Relaxed point defects in WSi2 (I4/mmm)

Each is one defect in a periodic cell, named by the atoms that it adds and removes. Nearby atoms may have rearranged, and its site needn't be the most stable one. Unless it was free, the lattice is the bulk crystal's, which may come from another functional.

P in place of one W atom (PSi40W19), relaxed in r2SCAN:
60
Lattice="3.2117 9.6352 0 9.6352 -3.2117 0 -6.4235 -3.2117 -7.8035" pbc="T T T"
Si 1.565 -4.783 -6.514
Si -4.783 -1.565 -6.514
Si -1.611 -1.587 -6.504
Si 1.587 -1.611 -6.504
Si 4.818 -1.606 -6.507
Si -1.587 1.611 -6.504
Si 1.611 1.587 -6.504
Si 4.783 1.565 -6.514
Si -1.565 4.783 -6.514
Si 1.606 4.818 -6.507
Si -0.004 -3.214 -5.188
Si 3.209 -3.207 -5.194
Si -3.214 0.004 -5.188
Si 0 0 -5.179
Si 3.214 -0.004 -5.188
Si 6.426 -0.005 -5.194
Si 0.004 3.214 -5.188
Si 3.207 3.209 -5.194
Si 6.423 3.212 -5.18
Si 0.005 6.426 -5.194
W -1.61 -1.607 -3.891
W 1.607 -1.61 -3.891
W 4.818 -1.606 -3.902
W -1.607 1.61 -3.891
W 1.61 1.607 -3.891
W 4.814 1.605 -3.912
W 8.03 1.602 -3.912
W 1.606 4.818 -3.902
W 4.817 4.821 -3.912
W 8.033 4.819 -3.912
Si 6.418 -3.214 -2.609
Si 0 0 -2.624
Si 3.217 0.002 -2.609
Si 6.42 -0.002 -2.616
Si -0.002 3.217 -2.609
Si 3.21 3.216 -2.616
Si 6.423 3.212 -2.624
Si 9.637 3.208 -2.616
Si 3.214 6.418 -2.609
Si 6.427 6.426 -2.616
Si 4.818 -1.606 -1.297
Si 7.989 -1.572 -1.29
Si 1.64 1.647 -1.29
Si 4.812 1.624 -1.3
Si 8.011 1.601 -1.3
Si 1.606 4.818 -1.297
Si 4.836 4.823 -1.3
Si 8.035 4.799 -1.3
Si 11.207 4.777 -1.29
Si 4.858 7.995 -1.29
P 0 0 0
W 3.205 0.006 0
W 6.382 0.012 0
W 9.63 -0.007 0
W 6.423 3.212 0
W 9.624 3.171 0
W 3.223 3.253 0
W 3.217 6.43 0
W 6.465 6.412 0
W 9.642 6.418 0

P in place of one Si atom (PSi39W20), relaxed in r2SCAN:
60
Lattice="3.2117 9.6352 0 9.6352 -3.2117 0 -6.4235 -3.2117 -7.8035" pbc="T T T"
W 0 0 -7.797
W 6.423 3.212 -7.779
Si 1.588 -4.8 -6.526
Si -4.8 -1.588 -6.526
Si -1.604 -1.604 -6.516
Si 1.604 -1.604 -6.516
Si 4.818 -1.606 -6.518
Si -1.604 1.604 -6.516
Si 1.604 1.604 -6.516
Si 4.8 1.588 -6.526
Si -1.588 4.8 -6.526
Si 1.606 4.818 -6.518
Si 0 -3.211 -5.187
Si 3.211 -3.199 -5.192
Si -3.211 0 -5.187
Si 0 0 -5.186
Si 3.211 0 -5.187
Si 6.424 -0.013 -5.192
Si 0 3.211 -5.187
Si 3.199 3.211 -5.192
P 6.423 3.212 -5.158
Si 0.013 6.424 -5.192
W -1.609 -1.603 -3.899
W 1.603 -1.609 -3.899
W 4.818 -1.606 -3.9
W -1.603 1.609 -3.899
W 1.609 1.603 -3.899
W 4.838 1.624 -3.918
W 8.011 1.626 -3.918
W 1.606 4.818 -3.9
W 4.836 4.798 -3.918
W 8.009 4.799 -3.918
Si 6.425 -3.21 -2.614
Si 0 0 -2.606
Si 3.21 -0.002 -2.614
Si 6.424 0 -2.617
Si 0.002 3.21 -2.614
Si 3.212 3.211 -2.617
Si 6.423 3.212 -2.568
Si 9.635 3.213 -2.617
Si 3.21 6.425 -2.614
Si 6.423 6.423 -2.617
Si 4.818 -1.606 -1.289
Si 8.032 -1.609 -1.287
Si 1.602 1.603 -1.287
Si 4.814 1.605 -1.288
Si 8.03 1.602 -1.288
Si 1.606 4.818 -1.289
Si 4.817 4.821 -1.288
Si 8.033 4.818 -1.288
Si 11.245 4.82 -1.287
Si 4.815 8.033 -1.287
W 3.209 0.002 0
W 6.421 0.001 -0.003
W 9.633 -0.003 0
W 3.213 3.215 -0.003
W 9.634 3.209 -0.003
W 3.214 6.426 0
W 6.426 6.422 -0.003
W 9.638 6.422 0
